Relaxed structures: Fm-3m MnSe(100) on R-3m Ba2NF(10-14)

2 cells of MnSe(100) on 2 of Ba2NF(10-14), with [01-1] along [1-210]; the film is strained by +4.9% and +4.2% in the plane and −2.2% along its normal. The learned potential PET-MAD placed the film on the substrate, for up to three pairs of terminations. DFT then relaxed up to 6 Å on each side of the interface, with the rest of the substrate held and the rest of the film rigid, and the same atoms of each slab alone.

The interface (32 Ba, 16 F, 36 Mn, 16 N and 36 Se atoms), relaxed in r2SCAN+rVV10:
136
Lattice="7.9535 0 0 0 8.0153 0 0 0 57.6" pbc="T T F"
Ba 0.005 0.511 6.579
Ba 3.982 0.511 6.579
Ba 3.97 4.147 6.806
Ba 7.947 4.147 6.806
F 2.002 6.34 6.767
F 5.978 6.34 6.767
N 1.993 2.205 6.928
N 5.97 2.205 6.928
F 0.005 0.23 9.374
F 3.982 0.23 9.374
Ba 1.984 2.364 9.47
Ba 5.961 2.364 9.47
N 0 4.272 9.49
N 3.976 4.272 9.49
Ba 1.987 6.12 9.594
Ba 5.963 6.12 9.594
Ba 0 4.276 12.293
Ba 3.977 4.276 12.293
F 1.988 2.158 12.373
F 5.965 2.158 12.373
N 1.988 6.165 12.373
N 5.965 6.165 12.373
Ba 0 0.039 12.454
Ba 3.977 0.039 12.454
Ba 1.988 6.249 15.116
Ba 5.965 6.249 15.116
N 0 0.123 15.196
N 3.977 0.123 15.196
F 0 4.131 15.196
F 3.977 4.131 15.196
Ba 1.988 2.012 15.276
Ba 5.965 2.012 15.276
Ba 0 0.207 17.938
Ba 3.977 0.207 17.938
N 1.988 2.096 18.019
N 5.965 2.096 18.019
F 1.988 6.104 18.019
F 5.965 6.104 18.019
Ba 0 3.985 18.099
Ba 3.977 3.985 18.099
F 0 0.061 20.842
F 3.977 0.061 20.842
Ba 1.988 2.18 20.761
Ba 5.965 2.18 20.761
N 0 4.069 20.842
N 3.977 4.069 20.842
Ba 1.988 5.958 20.922
Ba 5.965 5.958 20.922
Ba 0.002 4.125 23.562
Ba 3.979 4.125 23.561
N 1.985 6.081 23.65
N 5.959 6.083 23.651
F 1.983 1.99 23.759
F 5.965 1.988 23.759
Ba 3.975 7.847 23.855
Ba 7.952 7.847 23.857
F 3.971 3.801 26.226
F 7.946 3.802 26.226
Ba 1.993 1.788 26.642
Ba 5.969 1.786 26.64
Ba 1.997 5.92 26.571
Ba 5.972 5.918 26.571
N 3.972 7.901 26.842
N 7.95 7.9 26.841
Mn 0.02 7.846 28.852
Mn 3.997 7.847 28.853
Se 1.941 1.965 29.667
Se 5.919 1.968 29.666
Se 1.946 5.804 29.661
Se 5.924 5.809 29.662
Mn 3.972 3.876 29.928
Mn 7.948 3.876 29.928
Mn 1.954 1.762 32.33
Mn 5.932 1.762 32.33
Mn 1.956 5.984 32.325
Mn 5.932 5.983 32.325
Se 3.936 7.884 32.278
Se 7.914 7.884 32.278
Se 3.921 3.875 32.394
Se 7.896 3.874 32.394
Se 1.937 1.873 34.958
Se 5.914 1.873 34.958
Mn 3.926 3.877 34.958
Mn 7.903 3.877 34.958
Se 1.937 5.88 34.958
Se 5.914 5.88 34.958
Mn 3.926 7.884 34.958
Mn 7.903 7.884 34.958
Mn 1.933 1.873 37.597
Mn 5.909 1.873 37.597
Se 3.921 3.877 37.597
Se 7.898 3.877 37.597
Mn 1.933 5.88 37.597
Mn 5.909 5.88 37.597
Se 3.921 7.884 37.597
Se 7.898 7.884 37.597
Se 1.928 1.873 40.237
Se 5.905 1.873 40.237
Mn 3.916 3.877 40.237
Mn 7.893 3.877 40.237
Se 1.928 5.88 40.237
Se 5.905 5.88 40.237
Mn 3.916 7.884 40.237
Mn 7.893 7.884 40.237
Mn 1.923 1.873 42.877
Mn 5.9 1.873 42.877
Se 3.911 3.877 42.877
Se 7.888 3.877 42.877
Mn 1.923 5.88 42.877
Mn 5.9 5.88 42.877
Se 3.911 7.884 42.877
Se 7.888 7.884 42.877
Se 1.918 1.873 45.517
Se 5.895 1.873 45.517
Mn 3.907 3.877 45.517
Mn 7.883 3.877 45.517
Se 1.918 5.88 45.517
Se 5.895 5.88 45.517
Mn 3.907 7.884 45.517
Mn 7.883 7.884 45.517
Mn 5.898 1.875 48.25
Se 3.907 3.872 48.158
Se 7.883 3.872 48.158
Mn 5.898 5.882 48.25
Se 3.907 7.88 48.158
Se 7.883 7.88 48.158
Mn 1.921 1.875 48.25
Mn 1.921 5.883 48.25
Mn 3.911 3.883 50.748
Mn 7.887 3.885 50.748
Mn 3.911 7.89 50.748
Mn 7.887 7.892 50.748
Se 1.918 1.87 50.946
Se 5.895 1.869 50.945
Se 1.918 5.877 50.946
Se 5.895 5.876 50.945

The strained slab of Fm-3m MnSe(100) alone (36 Mn and 36 Se atoms), relaxed in r2SCAN+rVV10:
72
Lattice="7.9535 0 0 0 8.0153 0 0 0 34.56" pbc="T T F"
Se 1.955 1.866 6.627
Se 5.932 1.866 6.627
Se 1.955 5.873 6.627
Se 5.932 5.874 6.627
Mn 0.02 3.874 6.843
Mn 3.997 3.874 6.843
Mn 0.02 7.881 6.843
Mn 3.997 7.881 6.843
Mn 1.92 1.868 9.279
Mn 5.897 1.868 9.279
Mn 1.92 5.876 9.279
Mn 5.897 5.876 9.279
Se 3.926 3.87 9.385
Se 7.903 3.87 9.385
Se 3.926 7.878 9.385
Se 7.903 7.878 9.385
Se 1.957 1.87 12
Se 5.933 1.87 12
Mn 3.945 3.874 12
Mn 7.922 3.874 12
Se 1.957 5.878 12
Se 5.933 5.878 12
Mn 3.945 7.882 12
Mn 7.922 7.882 12
Mn 1.952 1.87 14.639
Mn 5.929 1.87 14.639
Se 3.94 3.874 14.639
Se 7.917 3.874 14.639
Mn 1.952 5.878 14.639
Mn 5.929 5.878 14.639
Se 3.94 7.882 14.639
Se 7.917 7.882 14.639
Se 1.947 1.87 17.279
Se 5.924 1.87 17.279
Mn 3.936 3.874 17.279
Mn 7.912 3.874 17.279
Se 1.947 5.878 17.279
Se 5.924 5.878 17.279
Mn 3.936 7.882 17.279
Mn 7.912 7.882 17.279
Mn 1.942 1.87 19.919
Mn 5.919 1.87 19.919
Se 3.931 3.874 19.919
Se 7.908 3.874 19.919
Mn 1.942 5.878 19.919
Mn 5.919 5.878 19.919
Se 3.931 7.882 19.919
Se 7.908 7.882 19.919
Se 1.938 1.87 22.558
Se 5.914 1.87 22.558
Mn 3.926 3.874 22.558
Mn 7.903 3.874 22.558
Se 1.938 5.878 22.558
Se 5.914 5.878 22.558
Mn 3.926 7.882 22.558
Mn 7.903 7.882 22.558
Se 3.926 3.869 25.2
Se 7.903 3.869 25.2
Se 3.926 7.877 25.2
Se 7.903 7.877 25.2
Mn 1.94 1.873 25.292
Mn 5.917 1.872 25.292
Mn 1.94 5.88 25.292
Mn 5.917 5.88 25.292
Mn 3.93 3.88 27.79
Mn 7.907 3.882 27.79
Mn 3.93 7.888 27.79
Mn 7.907 7.889 27.79
Se 1.938 1.867 27.988
Se 5.914 1.866 27.987
Se 1.938 5.874 27.988
Se 5.914 5.873 27.987
